Relaxed structures from a DFT study of these cases:
- tetrakis(tert-butoxo)hafnium adsorbed on a full inhibitor layer of pyridine (bound by pyridine → pyridine*; 2.5 per nm²) on bare Ru(0001)
- the reaction Hf(OtBu)4 → C16H35HfO4* + H* (by C-H scission; Hf(OtBu)4 = tetrakis(tert-butoxo)hafnium) at a full inhibitor layer of pyridine (bound by pyridine → pyridine*; 2.5 per nm²) on bare Ru(0001)
- the reaction Hf(OtBu)4 → Hf(OtBu)3* + OtBu* (Hf(OtBu)4 = tetrakis(tert-butoxo)hafnium) at a full inhibitor layer of pyridine (bound by pyridine → pyridine*; 2.5 per nm²) on bare Ru(0001)
- tetrakis(tert-butoxo)hafnium adsorbed on a full inhibitor layer of pyridine (bound by pyridine → pyridine*; 2.5 per nm²), less one molecule per cell, on bare Ru(0001)
- the reaction Hf(OtBu)4 → C16H35HfO4* + H* (by C-H scission; Hf(OtBu)4 = tetrakis(tert-butoxo)hafnium) at a full inhibitor layer of pyridine (bound by pyridine → pyridine*; 2.5 per nm²), less one molecule per cell, on bare Ru(0001)
- the reaction Hf(OtBu)4 → Hf(OtBu)3* + OtBu* (Hf(OtBu)4 = tetrakis(tert-butoxo)hafnium) at a full inhibitor layer of pyridine (bound by pyridine → pyridine*; 2.5 per nm²), less one molecule per cell, on bare Ru(0001)

They can include metastable forms and reference structures, such as a clean host or a free molecule. Learned potentials proposed many of the starting structures, and made any amorphous part.

A slab (C36H56HfN4O4Ru100), relaxed in r2SCAN+rVV10 with the first 50 atoms held:
201
Lattice="13.485 0 0 -6.7425 11.6784 0 0 0 30" pbc="T T F"
Ru 0 1.557 6
Ru 2.697 1.557 6
Ru 5.394 1.557 6
Ru 8.091 1.557 6
Ru 10.788 1.557 6
Ru -1.349 3.893 6
Ru 1.348 3.893 6
Ru 4.045 3.893 6
Ru 6.742 3.893 6
Ru 9.439 3.893 6
Ru -2.697 6.229 6
Ru 0 6.229 6
Ru 2.697 6.229 6
Ru 5.394 6.229 6
Ru 8.091 6.229 6
Ru -4.046 8.564 6
Ru -1.349 8.564 6
Ru 1.348 8.564 6
Ru 4.045 8.564 6
Ru 6.742 8.564 6
Ru -5.394 10.9 6
Ru -2.697 10.9 6
Ru 0 10.9 6
Ru 2.697 10.9 6
Ru 5.394 10.9 6
Ru 1.348 0.779 8.126
Ru 4.045 0.779 8.126
Ru 6.742 0.779 8.126
Ru 9.439 0.779 8.126
Ru 12.136 0.779 8.126
Ru 0 3.114 8.126
Ru 2.697 3.114 8.126
Ru 5.394 3.114 8.126
Ru 8.091 3.114 8.126
Ru 10.788 3.114 8.126
Ru -1.349 5.45 8.126
Ru 1.348 5.45 8.126
Ru 4.045 5.45 8.126
Ru 6.742 5.45 8.126
Ru 9.439 5.45 8.126
Ru -2.697 7.786 8.126
Ru 0 7.786 8.126
Ru 2.697 7.786 8.126
Ru 5.394 7.786 8.126
Ru 8.091 7.786 8.126
Ru -4.046 10.121 8.126
Ru -1.349 10.121 8.126
Ru 1.348 10.121 8.126
Ru 4.045 10.121 8.126
Ru 6.742 10.121 8.126
Ru -0.003 1.546 10.241
Ru 2.706 1.55 10.232
Ru 5.389 1.555 10.243
Ru 8.098 1.567 10.24
Ru 10.797 1.564 10.242
Ru -1.359 3.882 10.241
Ru 1.345 3.892 10.249
Ru -2.716 6.227 10.235
Ru 0.01 6.222 10.222
Ru 2.693 6.215 10.241
Ru 5.392 6.231 10.236
Ru -4.049 8.568 10.248
Ru 1.349 8.574 10.249
Ru 4.055 8.561 10.234
Ru 6.737 8.562 10.248
Ru 2.686 10.89 10.241
Ru 4.038 3.89 10.26
Ru 6.753 3.878 10.257
Ru 9.445 3.882 10.253
Ru 8.078 6.226 10.262
Ru -1.359 8.561 10.254
Ru -5.387 10.886 10.26
Ru -2.694 10.906 10.266
Ru 0.003 10.883 10.253
Ru 5.402 10.888 10.264
Ru 6.788 0.717 12.337
Ru 1.363 0.774 12.268
Ru 9.465 0.806 12.269
Ru 12.178 0.764 12.279
Ru 0 3.048 12.332
Ru 2.698 3.124 12.274
Ru 5.378 3.17 12.34
Ru 4.018 5.443 12.274
Ru 9.391 5.437 12.277
Ru -1.393 5.459 12.309
Ru 6.72 5.461 12.28
Ru 2.645 7.724 12.315
Ru -2.705 7.76 12.314
Ru -0.004 7.786 12.264
Ru -1.3 10.079 12.289
Ru 4.067 10.163 12.349
Ru 6.757 10.174 12.295
Ru 4.068 0.81 12.381
Ru 8.064 3.11 12.38
Ru 10.799 3.084 12.393
Ru 1.326 5.402 12.355
Ru 5.369 7.772 12.36
Ru 8.079 7.761 12.381
Ru 1.393 10.072 12.366
Ru -4.05 10.169 12.4
C 5.985 0.528 14.418
N 4.715 1.122 14.42
C 7.239 2.695 14.435
C 0.606 3.659 14.414
N 0.642 5.051 14.359
C -0.617 5.658 14.384
C 3.576 7.387 14.39
C 9.172 7.388 14.41
N -2.988 7.83 14.394
N 4.797 8.053 14.398
C -2.804 9.189 14.379
C 4.691 9.445 14.429
C 2.195 9.482 14.43
C 7.216 1.24 14.476
C 4.739 2.508 14.451
C -0.58 2.879 14.489
C 5.913 3.305 14.496
C -1.899 3.498 14.45
C -1.848 4.953 14.454
C 2.304 8.023 14.466
C 8.051 8.251 14.52
C -5.182 9.675 14.474
C 3.475 10.172 14.506
H -1.781 9.499 14.588
C -3.843 10.149 14.551
H 3.794 2.968 14.735
H 1.549 3.198 14.694
H 3.632 6.329 14.659
H 9.052 6.349 14.706
H -0.622 6.706 14.677
H 5.598 9.946 14.747
H -2.698 5.501 14.835
H -5.961 10.355 14.801
H -0.75 11.173 14.751
H 8.09 0.718 14.857
H -0.491 1.863 14.859
H 5.82 4.322 14.868
H 1.479 7.433 14.85
H 7.116 7.889 14.931
H -3.591 11.131 14.927
H 3.512 11.181 14.905
H 8.035 3.192 14.989
H 1.365 9.916 14.991
H 10.807 3.03 15.053
H 1.538 0.812 15.613
H 7.535 5.527 15.899
H -0.69 8.522 15.996
H 6.022 11.594 16.204
H 5.628 6.965 16.625
C 1.705 1.115 16.652
H 1.426 2.166 16.75
H -2.037 6.602 16.843
H 2.772 1.011 16.865
C 7.726 5.2 16.923
C -0.429 8.843 17.007
H -0.409 9.935 17.038
H 7.223 4.242 17.071
H 8.803 5.056 17.052
C 12.892 0.278 17.228
H 0.571 8.466 17.234
H 12.483 1.289 17.286
O -5.4 10.599 17.536
C 0.884 0.257 17.612
C 5.745 6.558 17.632
H 5.129 5.659 17.72
O 7.968 7.424 17.749
C -1.63 6.806 17.835
O -2.699 8.943 17.766
C 7.211 6.24 17.912
H -0.679 6.277 17.937
H 5.578 11.305 17.892
C -1.451 8.311 18.009
H 5.377 7.299 18.347
Hf -4.57 9.015 18.282
H -2.326 6.418 18.585
C 1.072 0.755 19.042
H 0.723 1.784 19.152
H 2.131 0.715 19.31
C 7.392 5.743 19.343
C -1.008 8.648 19.43
H 6.815 4.833 19.52
H 8.446 5.529 19.537
H -0.883 9.727 19.54
H 0.517 0.12 19.736
H -0.062 8.161 19.672
H 7.061 6.508 20.047
H -1.765 8.315 20.144
O -4.633 9.089 20.187
H 6.903 10.273 21.518
H 6.69 8.516 21.587
C -4.733 9.159 21.598
H -4.271 11.268 21.634
H 8.705 7.009 21.808
H -2.856 10.211 21.772
H -3.158 7.711 21.918
C 7.283 9.352 21.962
C -3.896 10.343 22.074
C -4.205 7.855 22.188
H 7.154 9.411 23.044
H -3.934 10.434 23.161
H -4.281 7.866 23.277

A slab (C36H56HfN4O4Ru100), relaxed in r2SCAN+rVV10 with the first 50 atoms held:
201
Lattice="13.485 0 0 -6.7425 11.6784 0 0 0 30" pbc="T T F"
Ru 0 1.557 6
Ru 2.697 1.557 6
Ru 5.394 1.557 6
Ru 8.091 1.557 6
Ru 10.788 1.557 6
Ru -1.349 3.893 6
Ru 1.348 3.893 6
Ru 4.045 3.893 6
Ru 6.742 3.893 6
Ru 9.439 3.893 6
Ru -2.697 6.229 6
Ru 0 6.229 6
Ru 2.697 6.229 6
Ru 5.394 6.229 6
Ru 8.091 6.229 6
Ru -4.046 8.564 6
Ru -1.349 8.564 6
Ru 1.348 8.564 6
Ru 4.045 8.564 6
Ru 6.742 8.564 6
Ru -5.394 10.9 6
Ru -2.697 10.9 6
Ru 0 10.9 6
Ru 2.697 10.9 6
Ru 5.394 10.9 6
Ru 1.348 0.779 8.126
Ru 4.045 0.779 8.126
Ru 6.742 0.779 8.126
Ru 9.439 0.779 8.126
Ru 12.136 0.779 8.126
Ru 0 3.114 8.126
Ru 2.697 3.114 8.126
Ru 5.394 3.114 8.126
Ru 8.091 3.114 8.126
Ru 10.788 3.114 8.126
Ru -1.349 5.45 8.126
Ru 1.348 5.45 8.126
Ru 4.045 5.45 8.126
Ru 6.742 5.45 8.126
Ru 9.439 5.45 8.126
Ru -2.697 7.786 8.126
Ru 0 7.786 8.126
Ru 2.697 7.786 8.126
Ru 5.394 7.786 8.126
Ru 8.091 7.786 8.126
Ru -4.046 10.121 8.126
Ru -1.349 10.121 8.126
Ru 1.348 10.121 8.126
Ru 4.045 10.121 8.126
Ru 6.742 10.121 8.126
Ru -0.005 1.545 10.243
Ru 2.707 1.549 10.235
Ru 5.39 1.556 10.246
Ru 8.101 1.565 10.238
Ru 10.795 1.563 10.242
Ru -1.36 3.879 10.241
Ru 1.345 3.894 10.247
Ru -2.715 6.225 10.235
Ru 0.011 6.224 10.219
Ru 5.392 6.226 10.239
Ru -4.047 8.57 10.248
Ru -1.359 8.558 10.249
Ru 4.05 8.563 10.235
Ru 6.747 8.565 10.244
Ru 2.693 10.887 10.247
Ru 4.034 3.896 10.259
Ru 6.754 3.881 10.253
Ru 9.446 3.882 10.255
Ru 2.693 6.228 10.252
Ru 8.082 6.227 10.259
Ru 1.352 8.569 10.251
Ru -5.391 10.887 10.262
Ru -2.694 10.909 10.263
Ru -0.003 10.887 10.258
Ru 5.395 10.884 10.272
Ru 6.783 0.72 12.339
Ru 1.361 0.775 12.269
Ru 9.471 0.806 12.274
Ru 12.164 0.76 12.285
Ru -0.001 3.047 12.33
Ru 2.694 3.125 12.272
Ru 5.37 3.18 12.337
Ru 1.318 5.404 12.347
Ru 6.74 5.449 12.281
Ru 9.396 5.438 12.277
Ru -1.391 5.453 12.308
Ru 4.019 5.451 12.287
Ru -2.695 7.76 12.307
Ru -0.009 7.782 12.264
Ru 5.398 7.762 12.323
Ru -1.302 10.077 12.287
Ru 1.345 10.096 12.312
Ru 6.756 10.173 12.297
Ru 4.068 0.817 12.386
Ru 8.069 3.103 12.377
Ru 10.798 3.084 12.397
Ru 2.634 7.752 12.369
Ru 8.092 7.769 12.376
Ru 4.043 10.144 12.368
Ru -4.061 10.169 12.41
C 3.796 7.151 14.335
C 6.013 0.574 14.427
N 4.746 1.172 14.418
C 4.778 2.561 14.446
C 7.284 2.735 14.437
C -1.875 3.515 14.447
C 0.63 3.66 14.408
N 0.677 5.052 14.366
C -0.577 5.666 14.38
C -4.239 7.401 14.405
N -2.916 7.837 14.39
N 5.005 7.835 14.396
C -2.726 9.197 14.359
C 2.472 9.212 14.421
C 4.922 9.217 14.441
C 7.248 1.279 14.479
C -0.56 2.886 14.484
C 5.959 3.352 14.483
C -1.815 4.971 14.454
C 2.522 7.779 14.51
C 8.127 8.268 14.511
C -5.097 9.695 14.488
C 3.707 9.951 14.521
H 3.872 6.081 14.574
H -1.698 9.501 14.557
C -3.758 10.161 14.555
H 3.838 3.024 14.74
H 1.571 3.19 14.682
H 9.119 6.362 14.698
H -0.573 6.717 14.667
H 1.545 9.708 14.722
H -2.656 5.523 14.845
H 5.834 9.707 14.753
H -5.865 10.378 14.83
H -0.729 11.222 14.768
H 8.121 0.751 14.855
H -0.478 1.87 14.853
H 5.873 4.369 14.857
H 1.695 7.198 14.901
H 7.203 7.894 14.934
H -3.497 11.142 14.93
H 8.07 3.222 15.012
H 3.713 10.943 14.959
H 10.829 3.052 15.052
H 1.645 0.87 15.615
H 7.538 5.616 15.904
H -0.528 8.537 15.893
H 6.163 11.542 16.108
C 1.762 1.173 16.662
H 5.765 7.149 16.731
H 1.435 2.211 16.754
H 2.823 1.113 16.911
C 7.759 5.269 16.916
H -1.866 6.648 16.862
C -0.248 8.897 16.885
H -0.221 9.99 16.871
H 8.83 5.056 16.989
C 12.973 0.214 17.142
H 7.205 4.343 17.086
H 0.754 8.525 17.11
H 12.505 1.199 17.198
O -5.26 10.645 17.54
C 0.947 0.275 17.588
C 5.909 6.746 17.736
O 8.186 7.468 17.74
O -2.507 9.032 17.679
C -1.432 6.901 17.831
H 5.671 11.199 17.774
H 5.24 5.891 17.865
C 7.364 6.332 17.936
H -0.478 6.379 17.934
C -1.253 8.414 17.928
Hf -4.368 9.079 18.242
H 5.633 7.513 18.463
H -2.107 6.55 18.618
C 1.04 0.784 19.025
H 0.623 1.79 19.114
H 2.084 0.811 19.344
C -0.782 8.821 19.322
C 7.588 5.813 19.354
H -0.668 9.905 19.378
H 8.637 5.543 19.495
H 6.972 4.933 19.551
H 0.176 8.355 19.565
H 0.491 0.118 19.693
H 7.33 6.589 20.077
H -1.518 8.513 20.067
O -4.384 9.155 20.148
H 6.997 8.592 21.63
C -4.423 9.225 21.561
H 7.217 10.349 21.576
H -3.959 11.334 21.577
H -2.54 10.276 21.657
H 9.013 7.076 21.78
H -2.842 7.768 21.795
C 7.611 9.42 21.99
C -3.567 10.408 22.002
C -3.871 7.919 22.124
H 7.53 9.464 23.078
H -3.56 10.5 23.089
H -3.885 7.933 23.216

A slab (C36H56HfN4O4Ru100), relaxed in r2SCAN+rVV10 with the first 50 atoms held:
201
Lattice="13.485 0 0 -6.7425 11.6784 0 0 0 30" pbc="T T F"
Ru 0 1.557 6
Ru 2.697 1.557 6
Ru 5.394 1.557 6
Ru 8.091 1.557 6
Ru 10.788 1.557 6
Ru -1.349 3.893 6
Ru 1.348 3.893 6
Ru 4.045 3.893 6
Ru 6.742 3.893 6
Ru 9.439 3.893 6
Ru -2.697 6.229 6
Ru 0 6.229 6
Ru 2.697 6.229 6
Ru 5.394 6.229 6
Ru 8.091 6.229 6
Ru -4.046 8.564 6
Ru -1.349 8.564 6
Ru 1.348 8.564 6
Ru 4.045 8.564 6
Ru 6.742 8.564 6
Ru -5.394 10.9 6
Ru -2.697 10.9 6
Ru 0 10.9 6
Ru 2.697 10.9 6
Ru 5.394 10.9 6
Ru 1.348 0.779 8.126
Ru 4.045 0.779 8.126
Ru 6.742 0.779 8.126
Ru 9.439 0.779 8.126
Ru 12.136 0.779 8.126
Ru 0 3.114 8.126
Ru 2.697 3.114 8.126
Ru 5.394 3.114 8.126
Ru 8.091 3.114 8.126
Ru 10.788 3.114 8.126
Ru -1.349 5.45 8.126
Ru 1.348 5.45 8.126
Ru 4.045 5.45 8.126
Ru 6.742 5.45 8.126
Ru 9.439 5.45 8.126
Ru -2.697 7.786 8.126
Ru 0 7.786 8.126
Ru 2.697 7.786 8.126
Ru 5.394 7.786 8.126
Ru 8.091 7.786 8.126
Ru -4.046 10.121 8.126
Ru -1.349 10.121 8.126
Ru 1.348 10.121 8.126
Ru 4.045 10.121 8.126
Ru 6.742 10.121 8.126
Ru 0.015 1.554 10.232
Ru 5.389 1.558 10.239
Ru 8.098 1.572 10.221
Ru 10.793 1.562 10.237
Ru -1.356 3.896 10.239
Ru 1.347 3.892 10.239
Ru 4.044 3.881 10.248
Ru 6.742 3.891 10.238
Ru 2.7 6.219 10.232
Ru -4.046 8.561 10.237
Ru 1.338 8.563 10.221
Ru 4.056 8.559 10.242
Ru 0.001 10.886 10.242
Ru 2.692 10.908 10.225
Ru 2.713 1.551 10.277
Ru 9.441 3.89 10.272
Ru -2.703 6.222 10.254
Ru 0.003 6.225 10.259
Ru 5.388 6.24 10.27
Ru 8.09 6.234 10.272
Ru -1.353 8.562 10.256
Ru 6.73 8.566 10.262
Ru -5.387 10.895 10.265
Ru -2.692 10.908 10.267
Ru 5.406 10.904 10.253
Ru 6.778 0.705 12.326
Ru 1.362 0.772 12.295
Ru 9.438 0.793 12.256
Ru 12.169 0.784 12.327
Ru 0.023 3.135 12.3
Ru 5.367 3.12 12.344
Ru 8.034 3.119 12.341
Ru 2.68 3.156 12.306
Ru 1.394 5.417 12.308
Ru 4.018 5.416 12.288
Ru 6.721 5.448 12.284
Ru 9.384 5.446 12.303
Ru -1.33 5.478 12.312
Ru -2.68 7.749 12.331
Ru -0.007 7.767 12.279
Ru 2.663 7.751 12.284
Ru -4.034 10.14 12.331
Ru -1.307 10.089 12.28
Ru 1.384 10.082 12.304
Ru 4.07 10.172 12.331
Ru 6.755 10.158 12.297
Ru 4.069 0.785 12.376
Ru 10.718 3.143 12.449
Ru 5.339 7.792 12.395
Ru 8.035 7.769 12.393
O 2.61 4.603 14.059
C -1.427 4.065 14.228
C 6.13 0.465 14.347
N -0.241 3.347 14.333
C 7.384 1.16 14.403
C 11.928 1.257 14.437
C -0.325 1.979 14.361
C 4.955 2.53 14.387
C 7.468 2.619 14.418
C 6.17 3.267 14.439
H -1.308 5.16 14.411
C 9.318 7.108 14.36
C 3.297 7.625 14.371
N -2.942 7.76 14.416
N 4.561 8.214 14.409
C 2.05 8.305 14.381
C -2.974 9.139 14.399
C 8.059 9.191 14.401
C 4.493 9.605 14.437
C 1.972 9.755 14.373
C 3.294 10.368 14.443
C 10.713 2.067 14.455
C 8.059 7.764 14.536
C -4.175 9.914 14.458
N 4.852 1.102 14.552
C 10.795 3.483 14.561
H 9.374 6.039 14.594
H 3.289 6.577 14.592
H -0.604 11.093 14.642
H 0.591 1.473 14.659
H 4.064 3.039 14.688
H 1.171 7.746 14.687
H -2.027 9.596 14.685
H 7.164 9.722 14.711
H 8.225 0.583 14.764
H 9.806 1.606 14.821
H 6.12 4.294 14.786
H 5.391 10.096 14.79
H 3.361 11.366 14.846
H 7.2 7.247 14.948
H -4.158 10.901 14.905
H 11.947 0.337 15.012
H 8.236 3.063 15.048
H 10.002 4.078 14.995
H 1.193 10.199 14.992
H 2.437 2.359 15.289
H 0.574 5.479 15.354
C 2.52 4.545 15.528
H 4.452 5.633 15.559
C 2.158 3.129 16.013
C 1.431 5.5 16.027
H 1.795 6.52 16.122
H -0.65 8.177 16.114
H 1.089 3.045 16.17
C 3.868 4.948 16.175
H -6.151 11.381 16.198
H 4.486 4.078 16.388
Hf 4.749 0.461 16.645
H 1.468 9.34 16.891
H 2.663 2.919 16.961
H 1.099 5.18 17.019
H -4.881 9.341 17.02
H 3.672 5.452 17.125
H -2.098 8.229 17.118
C -1.006 8.227 17.145
O -0.914 10.611 17.082
C 0.59 0.088 17.22
O 2.979 0.053 17.222
H 0.554 1.177 17.178
H 7.766 3.101 17.426
H 6.495 4.332 17.372
O 5.408 1.939 17.651
H -0.67 7.328 17.666
H 6.432 11.405 17.721
C -0.482 9.479 17.837
C 1.043 9.475 17.885
C 7.033 3.644 18.025
C -4.889 9.768 18.024
C -4.903 11.292 17.953
H 1.41 10.417 18.298
H 1.396 8.659 18.52
H 7.709 9.404 18.547
H -4.007 9.413 18.557
C 6.068 2.663 18.683
H 7.562 4.226 18.783
H 7.521 1.089 18.947
H 4.452 4.085 18.868
H -2.124 9.696 19.228
C 1.914 0.231 19.345
H 1.929 1.32 19.271
C -1.039 9.592 19.253
C 5.008 3.393 19.5
C 6.829 1.674 19.556
H -0.792 8.702 19.836
H -0.616 10.462 19.758
H 4.308 2.674 19.93
H -5.688 11.612 19.949
H -3.918 11.583 19.854
H 6.132 0.991 20.045
H 7.399 2.196 20.328
H 5.469 3.957 20.313

A slab (C36H56HfN4O4Ru100), relaxed in r2SCAN+rVV10 with the first 50 atoms held:
201
Lattice="13.485 0 0 -6.7425 11.6784 0 0 0 30" pbc="T T F"
Ru 0 1.557 6
Ru 2.697 1.557 6
Ru 5.394 1.557 6
Ru 8.091 1.557 6
Ru 10.788 1.557 6
Ru -1.349 3.893 6
Ru 1.348 3.893 6
Ru 4.045 3.893 6
Ru 6.742 3.893 6
Ru 9.439 3.893 6
Ru -2.697 6.229 6
Ru 0 6.229 6
Ru 2.697 6.229 6
Ru 5.394 6.229 6
Ru 8.091 6.229 6
Ru -4.046 8.564 6
Ru -1.349 8.564 6
Ru 1.348 8.564 6
Ru 4.045 8.564 6
Ru 6.742 8.564 6
Ru -5.394 10.9 6
Ru -2.697 10.9 6
Ru 0 10.9 6
Ru 2.697 10.9 6
Ru 5.394 10.9 6
Ru 1.348 0.779 8.126
Ru 4.045 0.779 8.126
Ru 6.742 0.779 8.126
Ru 9.439 0.779 8.126
Ru 12.136 0.779 8.126
Ru 0 3.114 8.126
Ru 2.697 3.114 8.126
Ru 5.394 3.114 8.126
Ru 8.091 3.114 8.126
Ru 10.788 3.114 8.126
Ru -1.349 5.45 8.126
Ru 1.348 5.45 8.126
Ru 4.045 5.45 8.126
Ru 6.742 5.45 8.126
Ru 9.439 5.45 8.126
Ru -2.697 7.786 8.126
Ru 0 7.786 8.126
Ru 2.697 7.786 8.126
Ru 5.394 7.786 8.126
Ru 8.091 7.786 8.126
Ru -4.046 10.121 8.126
Ru -1.349 10.121 8.126
Ru 1.348 10.121 8.126
Ru 4.045 10.121 8.126
Ru 6.742 10.121 8.126
Ru 0.015 1.554 10.232
Ru 5.388 1.558 10.238
Ru 8.098 1.573 10.222
Ru 10.793 1.561 10.236
Ru -1.356 3.897 10.239
Ru 1.347 3.892 10.239
Ru 4.044 3.882 10.247
Ru 6.742 3.891 10.238
Ru 2.7 6.219 10.232
Ru -4.046 8.561 10.237
Ru 1.337 8.564 10.22
Ru 4.057 8.559 10.241
Ru 0.002 10.886 10.241
Ru 2.692 10.907 10.226
Ru 2.712 1.552 10.277
Ru 9.441 3.89 10.272
Ru -2.703 6.222 10.254
Ru 0.002 6.226 10.259
Ru 5.389 6.24 10.27
Ru 8.09 6.234 10.272
Ru -1.352 8.562 10.256
Ru 6.73 8.565 10.262
Ru -5.387 10.895 10.265
Ru -2.693 10.907 10.265
Ru 5.406 10.903 10.253
Ru 6.778 0.707 12.323
Ru 1.362 0.772 12.295
Ru 9.439 0.794 12.256
Ru 12.167 0.784 12.326
Ru 0.022 3.134 12.299
Ru 5.365 3.121 12.34
Ru 8.033 3.119 12.343
Ru 2.679 3.158 12.305
Ru 1.396 5.417 12.31
Ru 4.019 5.417 12.287
Ru 6.719 5.449 12.284
Ru 9.384 5.447 12.303
Ru -1.33 5.476 12.312
Ru -2.679 7.749 12.331
Ru -0.006 7.766 12.281
Ru 2.662 7.752 12.28
Ru -4.035 10.14 12.331
Ru -1.306 10.089 12.28
Ru 1.383 10.083 12.306
Ru 4.071 10.172 12.333
Ru 6.755 10.159 12.297
Ru 4.068 0.784 12.373
Ru 10.716 3.143 12.448
Ru 5.34 7.79 12.396
Ru 8.035 7.77 12.393
O 2.621 4.617 14.068
C -1.433 4.059 14.232
C 6.122 0.466 14.338
N -0.248 3.338 14.333
C 7.37 1.17 14.403
C 11.917 1.252 14.438
C -0.337 1.972 14.365
C 4.931 2.524 14.379
C 7.446 2.63 14.421
C 6.141 3.269 14.437
H -1.313 5.153 14.417
C 9.314 7.103 14.361
C 3.283 7.621 14.365
N -2.943 7.749 14.417
N 4.549 8.209 14.403
C 2.039 8.305 14.38
C -2.966 9.126 14.403
C 8.068 9.193 14.407
C 4.486 9.6 14.438
C 1.966 9.756 14.378
C 3.289 10.365 14.447
N 4.837 1.095 14.533
C 10.703 2.063 14.453
C 8.059 7.767 14.537
C -4.163 9.908 14.461
C 10.788 3.479 14.562
H 9.365 6.034 14.595
H 3.275 6.569 14.571
H -0.606 11.093 14.628
H 0.577 1.461 14.661
H 4.034 3.024 14.679
H 1.156 7.749 14.682
H -2.015 9.576 14.69
H 7.176 9.731 14.713
H 8.212 0.596 14.768
H 9.795 1.604 14.818
H 6.078 4.297 14.782
H 5.386 10.085 14.794
H 7.195 7.253 14.945
H -4.141 10.9 14.901
H 3.356 11.363 14.851
H 11.935 0.329 15.006
H 9.994 4.076 14.99
H 1.191 10.2 15.002
H 8.209 3.076 15.057
H 2.331 2.377 15.194
H 0.566 5.529 15.257
C 2.474 4.541 15.534
H 4.244 5.844 15.873
C 2.131 3.107 15.983
C 1.367 5.494 15.995
H 1.079 3.023 16.234
H 4.509 4.136 16.245
H 1.75 6.499 16.158
H -6.107 11.36 16.204
C 3.777 4.938 16.258
H -0.906 8.018 16.281
Hf 4.764 0.438 16.617
H 1.312 9.029 16.828
H 2.717 2.834 16.866
H 0.949 5.145 16.943
O -0.911 10.562 17.011
H 7.041 3.987 17.102
H -4.83 9.349 17.096
C 0.613 0.085 17.218
H 0.56 1.171 17.157
O 3.005 0.07 17.256
H 3.525 5.119 17.308
C -1.221 8.21 17.309
H -2.307 8.322 17.307
H 8.136 1.727 17.396
O 5.509 1.904 17.589
H 6.452 11.397 17.712
C 0.969 9.304 17.824
H -0.959 7.341 17.916
C -0.548 9.464 17.852
C -4.886 11.321 17.981
C 6.678 3.922 18.13
C -4.862 9.799 18.09
H 1.462 10.233 18.114
H 5.756 4.497 18.208
C 7.743 1.677 18.415
C 6.442 2.465 18.511
H 1.275 8.518 18.518
H 7.728 9.441 18.602
H 7.569 0.63 18.664
H -3.99 9.464 18.651
H 7.424 4.368 18.791
H 8.494 2.08 19.098
H 1.915 1.383 19.255
C -1.011 9.771 19.274
H -2.083 9.972 19.291
C 1.904 0.296 19.357
H -0.488 10.649 19.662
C 5.835 2.364 19.906
H 4.885 2.899 19.938
H -0.806 8.93 19.939
H -3.936 11.668 19.89
H 1.035 0.01 19.953
H 5.652 1.319 20.164
H 6.504 2.794 20.654
